Relaxed crystal structures

KCuThS3 (Cmcm), relaxed in HSEsol:
{"group": "Cmcm", "cell": {"a": 4.05, "b": 13.833, "c": 10.476}, "sites": [["K", "4c", 0, 0.2552, 0.25], ["Cu", "4c", 0, 0.5298, 0.25], ["Th", "4a", 0, 0, 0], ["S", "4c", 0, 0.9345, 0.25], ["S", "8f", 0, 0.3748, 0.5689]]}

K3SbS4 (I-43m), relaxed in HSEsol:
{"group": "I-43m", "cell": {"a": 7.684}, "sites": [["K", "6b", 0, 0.5, 0.5], ["Sb", "2a", 0, 0, 0], ["S", "8c", 0.1756, 0.1756, 0.1756]]}

KLaS2 (R-3m), relaxed in HSEsol:
{"group": "R-3m", "cell": {"a": 4.244, "c": 21.754}, "sites": [["K", "3a", 0, 0, 0], ["La", "3b", 0, 0, 0.5], ["S", "6c", 0, 0, 0.2367]]}

KAlS2 (I-42d), relaxed in HSEsol:
{"group": "I-42d", "cell": {"a": 6.794, "c": 8.5}, "sites": [["K", "4b", 0, 0, 0.5], ["Al", "4a", 0, 0, 0], ["S", "8d", 0.1506, 0.25, 0.125]]}

KNaAl2S4 (I-4), relaxed in HSEsol:
{"group": "I-4", "cell": {"a": 6.559, "c": 8.665}, "sites": [["K", "2b", 0, 0, 0.5], ["Na", "2d", 0, 0.5, 0.75], ["Al", "2a", 0, 0, 0], ["Al", "2c", 0, 0.5, 0.25], ["S", "8g", 0.1657, 0.2386, 0.1362]]}

KAlS2 (C2/c), relaxed in HSEsol:
{"group": "C2/c", "cell": {"a": 7.788, "b": 10.701, "c": 5.776, "beta": 119.2}, "sites": [["K", "4e", 0, 0.3622, 0.25], ["Al", "4e", 0, 0.993, 0.25], ["S", "8f", 0.1858, 0.1089, 0.1319]]}

KAg2SbS4 (I-42m), relaxed in HSEsol:
{"group": "I-42m", "cell": {"a": 6.744, "c": 8.724}, "sites": [["K", "2b", 0, 0, 0.5], ["Ag", "4d", 0, 0.5, 0.25], ["Sb", "2a", 0, 0, 0], ["S", "8i", 0.2001, 0.2001, 0.1535]]}

KMg2AlS4 (I-42m), relaxed in HSEsol:
{"group": "I-42m", "cell": {"a": 6.417, "c": 8.8}, "sites": [["K", "2b", 0, 0, 0.5], ["Mg", "4d", 0, 0.5, 0.25], ["Al", "2a", 0, 0, 0], ["S", "8i", 0.202, 0.202, 0.1455]]}

KAlS2 (Cmc21), relaxed in HSEsol:
{"group": "Cmc2_1", "cell": {"a": 3.711, "b": 16.17, "c": 6.547}, "sites": [["K", "4a", 0, 0.6865, 0.375], ["Al", "4a", 0, 0.0694, -0.0857], ["S", "4a", 0, 0.0497, 0.2517], ["S", "4a", 0, 0.6507, 0.8512]]}

K2MgSiS4 (I-4), relaxed in HSEsol:
{"group": "I-4", "cell": {"a": 6.939, "c": 8.33}, "sites": [["K", "2b", 0, 0, 0.5], ["K", "2d", 0, 0.5, 0.75], ["Si", "2a", 0, 0, 0], ["Mg", "2c", 0, 0.5, 0.25], ["S", "8g", 0.1475, 0.2152, 0.1335]]}

K2BaSiS4 (I-42m), relaxed in HSEsol:
{"group": "I-42m", "cell": {"a": 7.507, "c": 7.412}, "sites": [["K", "4c", 0, 0.5, 0], ["Ba", "2b", 0, 0, 0.5], ["Si", "2a", 0, 0, 0], ["S", "8i", 0.1656, 0.1656, 0.1657]]}

KLiAl2S4 (I-4), relaxed in r2SCAN:
{"group": "I-4", "cell": {"a": 6.384, "c": 8.89}, "sites": [["K", "2b", 0, 0, 0.5], ["Li", "2d", 0, 0.5, 0.75], ["Al", "2a", 0, 0, 0], ["Al", "2c", 0, 0.5, 0.25], ["S", "8g", 0.1779, 0.2273, 0.1447]]}

KNaAl2S4 (C2), relaxed in HSEsol:
{"group": "C2", "cell": {"a": 8.44, "b": 9.72, "c": 5.867, "beta": 124.01}, "sites": [["K", "2a", 0, 0.366, 0], ["Na", "2b", 0, 0.6358, 0.5], ["Al", "2a", 0, 0.9741, 0], ["Al", "2b", 0, -0.007, 0.5], ["S", "4c", 0.1829, 0.1002, 0.9098], ["S", "4c", 0.8248, 0.8625, 0.5993]]}

KNaAl2S4 (I422), relaxed in HSEsol:
{"group": "I422", "cell": {"a": 7.44, "c": 6.058}, "sites": [["K", "2a", 0, 0, 0], ["Na", "2b", 0, 0, 0.5], ["Al", "4c", 0, 0.5, 0], ["S", "8j", 0.1603, 0.6603, 0.25]]}

K2MgSiS4 (I-42m), relaxed in HSEsol:
{"group": "I-42m", "cell": {"a": 7.617, "c": 6.28}, "sites": [["K", "4c", 0, 0.5, 0], ["Si", "2a", 0, 0, 0], ["Mg", "2b", 0, 0, 0.5], ["S", "8i", 0.1554, 0.1554, 0.212]]}

K2MgSiS4 (C2), relaxed in HSEsol:
{"group": "C2", "cell": {"a": 7.685, "b": 10.635, "c": 5.918, "beta": 118.62}, "sites": [["K", "2a", 0, 0.362, 0], ["K", "2b", 0, 0.6348, 0.5], ["Si", "2a", 0, 0.9901, 0], ["Mg", "2b", 0, 1.0097, 0.5], ["S", "4c", 0.1888, 0.105, 0.9157], ["S", "4c", 0.8193, 0.885, 0.6617]]}

K2MgSiS4 (C2), relaxed in HSEsol:
{"group": "C2", "cell": {"a": 13.986, "b": 5.853, "c": 6.59, "beta": 123.23}, "sites": [["K", "4c", 0.313, 0, 0.3669], ["Si", "2a", 0, 0.2319, 0], ["Mg", "2a", 0, 0.7386, 0], ["S", "4c", 0.0711, 0.023, 0.3131], ["S", "4c", 0.132, 0.449, 0.0415]]}
